Relaxed surfaces of NMn4Pd2Cu2 (I4/mmm)

Miller indices refer to the conventional cell with roughly a = 3.9 Å, c = 15.0 Å. A slab's termination, or an adsorbate's site, needn't be the most stable one. Unless it was free, the lattice is the bulk crystal's, which may come from another functional.

A (001) slab (4 Cu, 8 Mn, 2 N and 4 Pd atoms, net moment 1.5 μB), relaxed in r2SCAN with the first 9 atoms held:
18
Lattice="3.9816 0 0 0 3.9816 0 0 0 26.975" pbc="T T F"
Mn 0 0 10.497
Pd 1.991 1.991 10.612
N 0 0 12.529
Mn 1.991 0 12.529
Mn 0 1.991 12.529
Pd 1.991 1.991 14.446
Mn 0 0 14.561
Cu 1.991 0 16.182
Cu 0 1.991 16.182
Mn 1.991 1.991 7.14
Pd 0 0 7.235
Cu 1.991 0 8.855
Cu 0 1.991 8.855
Mn 1.991 1.991 17.803
Pd 0 0 17.905
Mn 1.991 0 19.731
Mn 0 1.991 19.731
N 1.991 1.991 19.84

A (100) slab (12 Cu, 24 Mn, 6 N and 12 Pd atoms, net moment 2 μB), relaxed in r2SCAN:
54
Lattice="3.9816 0 0 0 14.6121 0 0 0 24.2339" pbc="T T F"
Mn 1.991 7.306 6.995
N 0 0 7.081
Mn 1.991 0 7.089
Mn 0 2.042 7.171
Pd 0 5.367 7.241
Pd 0 9.245 7.241
Mn 0 12.57 7.171
Cu 1.991 3.68 7.262
Cu 1.991 10.932 7.262
Mn 0 0 9.083
Pd 1.991 1.888 9.118
Mn 1.991 5.313 9.13
Mn 0 7.306 9.115
Mn 1.991 9.299 9.13
Pd 1.991 12.724 9.118
Cu 0 3.653 9.161
N 1.991 7.306 9.182
Cu 0 10.959 9.161
N 0 0 11.09
Mn 1.991 0 11.093
Mn 0 2.029 11.126
Cu 1.991 3.658 11.1
Pd 0 5.4 11.145
Mn 1.991 7.306 11.144
Pd 0 9.212 11.145
Cu 1.991 10.954 11.1
Mn 0 12.583 11.126
Mn 0 0 13.09
Pd 1.991 1.906 13.089
Cu 0 3.648 13.134
Mn 1.991 5.277 13.108
Mn 0 7.306 13.14
N 1.991 7.306 13.144
Mn 1.991 9.335 13.108
Cu 0 10.964 13.134
Pd 1.991 12.706 13.089
N 0 0 15.052
Mn 1.991 0 15.119
Mn 0 1.993 15.104
Cu 1.991 3.653 15.073
Pd 0 5.418 15.115
Pd 0 9.194 15.115
Cu 1.991 10.959 15.073
Mn 0 12.619 15.104
Mn 1.991 7.306 15.151
Pd 1.991 1.939 16.993
Cu 0 3.626 16.972
Cu 0 10.986 16.972
Pd 1.991 12.673 16.993
Mn 1.991 5.264 17.063
Mn 0 7.306 17.144
Mn 1.991 9.348 17.063
Mn 0 0 17.238
N 1.991 7.306 17.153

A (114) slab (20 Cu, 40 Mn, 10 N and 20 Pd atoms, net moment 5.9 μB), relaxed in r2SCAN:
90
Lattice="9.6442 0 0 -3.2876 10.771 0 0 0 25.4298" pbc="T T F"
N 0.033 0.007 7.396
Mn 5.492 1.677 8.143
Mn 8.433 1.084 8.183
Mn 7.544 3.833 8.208
Mn 6.78 6.432 8.229
Mn 3.911 7.079 8.166
Mn 5.982 9.197 8.206
Mn 1.587 0.495 8.317
Cu 3.065 2.591 8.327
Pd 4.88 4.461 8.267
Cu 2.29 5.09 8.336
Cu 1.46 7.806 8.33
Pd 3.224 9.784 8.278
Cu 0.693 10.352 8.32
Pd 0.529 3.18 8.421
Mn -0.188 5.821 8.362
Pd -1.053 8.432 8.44
N 7.098 2.161 9.263
N 5.501 7.569 9.311
Mn 6.732 0.583 10.43
Pd 4.022 1.239 10.399
Mn 3.153 3.933 10.42
Mn 1.514 9.262 10.393
Cu 1.491 1.955 10.511
Mn 5.918 3.276 10.451
Cu 0.675 4.627 10.548
Pd 7.782 5.303 10.52
Mn 5.13 5.981 10.48
Pd 2.439 6.619 10.485
Cu -0.127 7.273 10.547
Mn 4.301 8.669 10.46
Cu -0.963 10.018 10.508
Mn 8.64 2.623 10.559
Mn 7.029 8.045 10.593
Pd 6.141 10.718 10.553
N 4.729 4.387 11.61
N 3.065 9.765 11.588
Mn 2.33 0.728 12.599
Mn 0.707 6.085 12.643
Mn 5.099 0.093 12.683
Cu -0.12 1.483 12.723
Pd 6.964 2.124 12.719
Mn 4.302 2.785 12.715
Pd 1.64 3.446 12.711
Cu -0.92 4.087 12.706
Mn 3.505 5.477 12.747
Cu -1.756 6.827 12.706
Pd 5.343 7.52 12.75
Mn 2.658 8.17 12.715
Pd -0.027 8.821 12.68
Cu -2.572 9.514 12.724
Mn 6.274 4.842 12.83
Mn 4.609 10.255 12.787
N 3.875 1.183 13.819
N 2.252 6.576 13.841
Mn -1.713 8.296 14.837
Pd 0.821 0.267 14.91
Cu 7.929 0.943 14.882
Mn -0.036 2.946 14.871
Cu 7.113 3.615 14.919
Pd -0.825 5.622 14.877
Cu 6.28 6.322 14.922
Cu 5.443 9.068 14.883
Pd 2.878 9.722 14.945
Mn 0.187 10.36 14.95
Mn 5.451 1.636 15.01
Mn 2.686 2.293 14.979
Pd 4.582 4.33 15.031
Mn 1.872 4.987 15
Mn 3.803 7.079 15.036
Mn 1.016 7.672 14.97
N -0.185 8.771 16.119
N 1.506 3.409 16.167
Pd 8.075 2.389 17.009
Pd 6.369 7.908 16.99
Cu 6.314 0.48 17.094
Cu 5.539 2.979 17.103
Mn 7.017 5.074 17.113
Cu 4.623 5.989 17.11
Cu 3.856 8.535 17.1
Mn 5.505 10.52 17.068
Pd 3.724 1.109 17.163
Mn 1.06 1.737 17.222
Mn 0.171 4.486 17.246
Pd 2.092 6.557 17.152
Mn -0.666 7.144 17.224
Mn -1.464 9.909 17.201
Mn 3.112 3.893 17.287
Mn 1.406 9.262 17.264
N -1.074 5.562 18.034

A (101) slab (6 Cu, 12 Mn, 3 N and 6 Pd atoms, net moment 1.5 μB), relaxed in r2SCAN with the first 11 atoms held:
27
Lattice="3.9816 0 0 -1.9908 7.5724 0 0 0 25.3784" pbc="T T F"
Mn 0 0.914 10.555
Cu 1.991 2.478 10.982
Pd 0 4.153 11.438
Mn 1.991 6.002 11.942
Pd 1.991 0.28 12.446
Cu 0 1.954 12.902
Mn 1.991 3.518 13.328
Mn 0 5.479 13.863
N 1.991 5.479 13.863
Mn 1.991 7.439 14.397
Cu 1.991 1.431 14.823
Cu 1.991 3.503 7.381
Pd 0 5.212 7.724
Mn 1.991 7.093 7.968
Pd 1.991 1.282 8.671
Cu 0 2.939 8.942
Mn 1.991 4.598 9.516
Mn 0 6.544 10.019
N 1.991 6.533 10.069
Pd 0 3.127 15.271
Mn 1.991 4.915 15.79
Pd 0 6.863 16.346
Cu 0 0.973 16.675
Mn 1.991 2.441 17.182
Mn 0 4.407 17.706
N 1.991 4.399 17.734
Mn 1.991 6.407 18.06
